Relaxed crystal structures

CaLa2S2F4 (I4/mmm), relaxed in r2SCAN:
{"group": "I4/mmm", "cell": {"a": 3.995, "c": 19.458}, "sites": [["Ca", "2a", 0, 0, 0], ["La", "4e", 0, 0, 0.3482], ["S", "4e", 0, 0, 0.1956], ["F", "8g", 0, 0.5, 0.0675]]}

RbLaF4 (Pnma), relaxed in r2SCAN:
{"group": "Pnma", "cell": {"a": 6.466, "b": 3.858, "c": 16.136}, "sites": [["Rb", "4c", 0.2237, 0.25, 0.2009], ["La", "4c", 0.2519, 0.25, 0.9413], ["F", "4c", 0.0957, 0.25, 0.8108], ["F", "4c", 0.1085, 0.25, 0.3692], ["F", "4c", 0.1344, 0.25, 0.5375], ["F", "4c", 0.4997, 0.25, 0.4436]]}
